Relaxed structures: P42/mnm TaO2(100) on Pnma LaBO3(011)

4 cells of TaO2(100) on 1 of LaBO3(011), with [01-1] along [100]; the film is strained by +1.7% and −2.0% in the plane and +0.1% along its normal. The learned potential PET-MAD placed the film on the substrate, for up to three pairs of terminations. DFT then relaxed up to 6 Å on each side of the interface, with the rest of the substrate held and the rest of the film rigid, and the same atoms of each slab alone.

The interface (20 B, 20 La, 100 O and 20 Ta atoms), relaxed in r2SCAN+rVV10:
160
Lattice="5.8061 0 0 0 9.6911 0 0 0 48" pbc="T T F"
O 0.727 4.837 6.688
O 2.171 9.682 6.688
La 1.467 2.445 6.861
La 1.441 7.288 6.862
O 5.331 1.282 7.426
O 3.382 6.127 7.425
O 3.381 3.667 7.458
O 5.33 8.512 7.457
B 5.327 0.061 8.045
B 0.54 4.844 8.033
B 3.384 4.907 8.046
B 2.359 9.689 8.032
O 2.374 1.191 8.735
O 0.53 6.037 8.736
O 0.569 3.669 8.77
O 2.335 8.514 8.769
O 5.257 0.079 9.443
O 3.453 4.925 9.443
La 4.335 2.51 9.534
La 4.377 7.358 9.532
La 1.395 0.188 10.967
La 1.51 5.034 10.969
O 2.369 2.578 11.105
O 0.535 7.423 11.106
O 5.295 1.551 11.74
O 5.233 3.931 11.66
O 3.414 6.396 11.74
O 3.476 8.776 11.66
B 5.318 2.768 12.381
B 3.391 7.614 12.381
B 2.415 2.611 12.479
B 0.488 7.457 12.479
O 2.392 3.829 13.12
O 0.511 8.674 13.12
O 2.33 1.448 13.2
O 0.573 6.294 13.2
O 5.295 2.801 13.757
O 3.414 7.647 13.757
La 4.394 0.348 13.882
La 4.315 5.194 13.882
La 1.412 2.878 15.319
La 1.491 7.724 15.319
O 0.511 0.425 15.444
O 2.392 5.271 15.444
O 3.476 1.778 16.001
O 5.233 6.623 16.001
O 5.295 4.243 16.081
O 3.414 9.089 16.081
B 3.391 0.615 16.722
B 5.318 5.461 16.722
B 0.488 0.458 16.82
B 2.415 5.304 16.82
O 0.511 1.676 17.461
O 2.33 4.141 17.541
O 2.392 6.521 17.461
O 0.573 8.987 17.541
O 3.414 0.648 18.098
O 5.295 5.494 18.098
La 4.394 3.041 18.223
La 4.315 7.886 18.223
La 1.491 0.725 19.66
La 1.412 5.571 19.66
O 0.511 3.118 19.785
O 2.392 7.963 19.785
O 3.476 4.471 20.342
O 5.233 9.316 20.342
O 3.414 2.091 20.422
O 5.295 6.936 20.422
B 3.391 3.308 21.063
B 5.318 8.153 21.063
B 0.488 3.151 21.161
B 2.415 7.996 21.161
O 0.511 4.368 21.802
O 2.392 9.214 21.802
O 0.573 1.988 21.882
O 2.33 6.834 21.882
O 3.44 3.343 22.438
O 5.27 8.187 22.439
La 4.303 0.888 22.565
La 4.408 5.721 22.564
La 1.47 3.387 24.02
La 1.437 8.232 23.995
O 2.375 1.022 24.078
O 0.532 5.803 24.103
O 3.462 7.037 24.743
O 5.26 2.224 24.825
O 3.407 4.692 24.812
O 5.311 9.573 24.798
B 2.418 0.989 25.474
B 5.292 1.047 25.543
B 0.504 5.825 25.499
B 3.407 5.881 25.505
O 2.415 9.432 26.025
O 2.413 2.193 26.128
O 0.519 4.618 26.141
O 0.515 7.06 26.086
La 4.379 8.278 26.613
La 4.335 3.465 26.711
O 5.117 1.022 26.907
O 3.553 5.908 26.869
O 3.06 9.175 28.703
O 5.594 4.533 29.007
O 0.967 7.421 29.069
O 4.028 2.541 29.231
Ta 3.791 0.754 29.934
Ta 0.861 5.756 29.924
Ta 2.378 8.178 30.236
Ta 5.426 3.171 30.472
O 5.598 1.217 30.705
O 2.698 6.251 30.753
O 1.418 4.061 30.853
O 4.232 8.782 30.951
O 2.638 1.465 31.347
O 5.527 6.295 31.34
O 4.157 3.875 31.633
O 1.167 8.763 31.555
Ta 0.913 0.991 32.437
Ta 2.246 3.179 32.458
Ta 3.81 5.803 32.47
Ta 5.183 8.037 32.51
O 2.08 5.092 33.448
O 4.993 0.222 33.457
O 3.48 7.503 33.537
O 0.609 2.677 33.616
O 2.091 0.246 33.913
O 3.51 2.651 33.943
O 4.961 5.092 33.927
O 0.634 7.516 33.94
Ta 3.758 0.889 34.947
Ta 5.21 3.312 34.947
Ta 0.855 5.735 34.947
Ta 2.307 8.158 34.947
O 5.424 1.544 36.019
O 1.069 3.967 36.019
O 2.521 6.389 36.019
O 3.972 8.812 36.019
O 2.557 1.52 36.428
O 4.008 3.942 36.428
O 5.46 6.365 36.428
O 1.105 8.788 36.428
Ta 0.837 0.897 37.413
Ta 2.288 3.32 37.413
Ta 3.74 5.742 37.413
Ta 5.191 8.165 37.413
O 4.929 0.269 38.482
O 0.575 2.692 38.482
O 2.026 5.114 38.482
O 3.478 7.537 38.482
O 1.901 0.33 39.066
O 3.353 2.753 39.066
O 4.804 5.176 39.066
O 0.45 7.599 39.066
Ta 3.72 0.9 39.805
Ta 5.172 3.323 39.805
Ta 0.817 5.746 39.805
Ta 2.269 8.169 39.805
O 4.773 1.908 41.077
O 0.418 4.331 41.077
O 1.87 6.753 41.077
O 3.322 9.176 41.077

The strained slab of P42/mnm TaO2(100) alone (40 O and 20 Ta atoms), relaxed in r2SCAN+rVV10:
60
Lattice="5.8061 0 0 0 9.6911 0 0 0 25.6" pbc="T T F"
O 1.375 7.04 6.647
O 2.744 9.347 6.647
O 4.059 2.246 6.871
O 5.47 4.712 6.911
Ta 3.779 0.597 7.892
Ta 1.042 5.688 7.916
Ta 5.215 3.203 8.003
Ta 2.319 8.019 8.129
O 1.281 3.737 8.63
O 5.604 1.328 8.673
O 2.818 6.116 8.728
O 4.23 8.568 8.767
O 2.635 1.325 9.213
O 5.62 6.206 9.289
O 1.087 8.688 9.349
O 4.076 3.785 9.356
Ta 0.944 0.858 10.368
Ta 2.301 3.091 10.351
Ta 3.88 5.643 10.398
Ta 5.207 7.908 10.419
O 5.005 0.101 11.327
O 2.095 4.95 11.312
O 0.588 2.593 11.352
O 3.493 7.382 11.38
O 2.105 0.109 11.783
O 3.538 2.512 11.793
O 4.99 4.938 11.834
O 0.667 7.393 11.813
Ta 3.795 0.748 12.837
Ta 5.247 3.171 12.837
Ta 0.892 5.594 12.837
Ta 2.344 8.017 12.837
O 5.461 1.403 13.91
O 1.106 3.826 13.91
O 2.558 6.249 13.91
O 4.009 8.672 13.91
O 2.594 1.379 14.319
O 4.046 3.802 14.319
O 5.497 6.225 14.319
O 1.143 8.647 14.319
Ta 0.874 0.756 15.303
Ta 2.325 3.179 15.303
Ta 3.777 5.602 15.303
Ta 5.228 8.024 15.303
O 4.967 0.128 16.372
O 0.612 2.551 16.372
O 2.064 4.974 16.372
O 3.515 7.396 16.372
O 1.938 0.19 16.956
O 3.39 2.612 16.956
O 4.842 5.035 16.956
O 0.487 7.458 16.956
Ta 3.757 0.76 17.696
Ta 5.209 3.182 17.696
Ta 0.854 5.605 17.696
Ta 2.306 8.028 17.696
O 4.81 1.767 18.968
O 0.456 4.19 18.968
O 1.907 6.613 18.968
O 3.359 9.036 18.968
